Relaxed surfaces of CoPd5Si3 (Amm2)

Miller indices refer to the conventional cell with roughly a = 3.5 Å, b = 11.1 Å, c = 6.3 Å. A slab's termination, or an adsorbate's site, needn't be the most stable one. Unless it was free, the lattice is the bulk crystal's, which may come from another functional.

A (010) slab (3 Co, 15 Pd and 9 Si atoms), relaxed in PBEsol:
27
Lattice="3.5321 0 0 0 6.182 0 0 0 29.5708" pbc="T T F"
Pd 1.766 1.518 7.324
Si 0 6.177 7.638
Pd 0 3.826 7.789
Si 1.766 2.994 9.239
Co 0 1.521 9.329
Pd 1.766 5.545 9.266
Pd 0 3.932 10.725
Si 0 0.106 11.077
Pd 1.766 1.842 11.409
Pd 1.766 4.946 12.636
Si 0 3.211 13.025
Pd 0 0.862 13.353
Pd 1.766 2.554 14.785
Co 0 4.639 14.785
Si 1.766 6.106 14.785
Pd 0 0.862 16.218
Si 0 3.211 16.546
Pd 1.766 4.946 16.935
Pd 1.766 1.842 18.162
Si 0 0.106 18.494
Pd 0 3.932 18.846
Co 0 1.521 20.242
Si 1.766 2.994 20.332
Pd 1.766 5.545 20.305
Pd 0 3.826 21.782
Si 0 6.177 21.933
Pd 1.766 1.518 22.247

A (102) slab (5 Co, 25 Pd and 15 Si atoms), relaxed in PBEsol with the first 15 atoms held:
45
Lattice="7.2374 0 0 1.1496 7.1455 0 0 0 24.6566" pbc="T T F"
Si 6.321 1.076 10.481
Co 4.831 2.824 10.538
Si 1.156 4.418 11.792
Si 3.842 6.706 11.792
Pd 2.468 2.303 11.922
Pd 5.721 5.074 11.922
Pd 4.758 0.686 12.344
Pd 6.954 2.557 12.344
Pd 1.352 6.908 12.453
Si 4.597 3.099 12.807
Co 3.108 4.847 12.864
Si 0.968 1.584 14.118
Si 6.67 6.441 14.118
Pd 0.745 4.327 14.248
Pd 3.997 7.097 14.248
Si 4.26 0.684 7.368
Pd 1.855 1.378 7.426
Si 7.035 3.049 7.368
Pd 6.732 5.533 7.426
Pd 4.595 3.102 7.674
Pd 1.911 4.096 7.775
Pd 4.039 5.909 7.775
Si 1.72 6.476 7.898
Co 6.356 1.034 8.173
Si 2.881 2.44 9.398
Si 5.52 4.689 9.398
Pd 4.174 0.202 9.741
Pd 7.524 3.056 9.741
Pd 1.422 0.502 9.999
Pd 7.665 5.821 9.999
Pd 3.102 4.854 10.205
Pd 3.025 2.692 14.65
Pd 5.249 4.586 14.65
Pd 5.73 1.769 14.77
Si 2.873 5.123 15.171
Co 1.394 6.859 15.177
Pd 0.995 2.112 16.483
Pd 6.143 6.499 16.483
Si 3.611 1.448 16.622
Si 6.384 3.81 16.622
Pd 3.928 3.885 16.995
Pd 1.222 4.894 17.006
Pd 3.361 6.717 17.006
Si 7.101 0.161 17.368
Co 5.662 1.85 17.381

A (011) slab (3 Co, 15 Pd and 9 Si atoms), relaxed in PBEsol with the first 9 atoms held:
27
Lattice="3.5321 0 0 0 6.317 0 0 0 29.0423" pbc="T T F"
Pd 0 2.426 12.531
Si 0 0.06 13.018
Pd 1.766 4.511 13.299
Pd 1.766 1.225 14.334
Si 0 3.3 14.745
Co 0 5.535 15.124
Pd 1.766 3.816 16.425
Si 1.766 6.254 16.406
Pd 0 1.651 16.511
Pd 0 5.77 7.202
Si 0 3.382 7.663
Pd 1.766 1.679 7.851
Pd 1.766 4.498 8.916
Si 0 0.297 9.316
Co 0 2.513 9.751
Pd 1.766 0.804 10.974
Si 1.766 3.252 11.028
Pd 0 4.965 11.105
Pd 0 5.46 17.932
Si 0 3.074 18.408
Pd 1.766 1.234 18.696
Pd 1.766 4.223 19.697
Si 0 6.284 20.164
Co 0 2.247 20.553
Pd 1.766 0.518 21.622
Si 1.766 2.937 21.736
Pd 0 4.58 21.912

A (131) slab (5 Co, 25 Pd and 15 Si atoms), relaxed in PBEsol with the first 14 atoms held:
45
Lattice="7.1199 0 0 -0.9316 7.1772 0 0 0 24.9942" pbc="T T F"
Pd 0.356 5.402 10.492
Si 2.743 0.349 10.699
Si 0.059 2.853 10.792
Si 3.449 4.269 11.848
Pd 5.133 6.064 11.95
Pd 0.675 1.038 12.385
Pd 3.38 1.883 12.455
Co 1.297 3.754 12.465
Pd 5.724 3.436 12.846
Pd 2.427 6.283 12.769
Si 5.427 0.887 13.146
Si 0.059 5.561 13.054
Si 1.697 2.304 14.202
Pd 3.38 4.098 14.304
Si 0.878 1.057 7.262
Pd 2.484 2.803 7.286
Pd -0.231 5.873 7.729
Co 5.854 0.539 7.798
Pd 4.15 5.002 7.757
Pd 3.131 0.233 8.201
Si 4.621 2.387 8.195
Pd -0.136 3.093 8.205
Si 1.811 4.867 8.382
Si 5.215 6.23 9.488
Pd 0.694 0.834 9.656
Pd 2.39 3.037 10.031
Pd 5.122 3.84 10.112
Co 3.046 5.724 10.117
Pd 5.063 1.083 10.351
Pd 5.148 6.259 14.727
Pd 0.707 7.087 14.802
Co 6.673 1.761 14.868
Pd 3.972 1.433 15.104
Pd 0.601 4.277 15.069
Si 5.378 3.594 15.481
Si 2.806 6.089 15.511
Si 0.058 0.359 16.69
Pd 1.731 2.155 16.699
Co 4.067 7.088 17.094
Pd 3.433 4.338 17.205
Pd 6.04 5.221 17.175
Pd 6.173 2.454 17.444
Pd 1.442 6.618 17.429
Si 3.9 1.795 17.553
Si 1.026 4.255 17.57
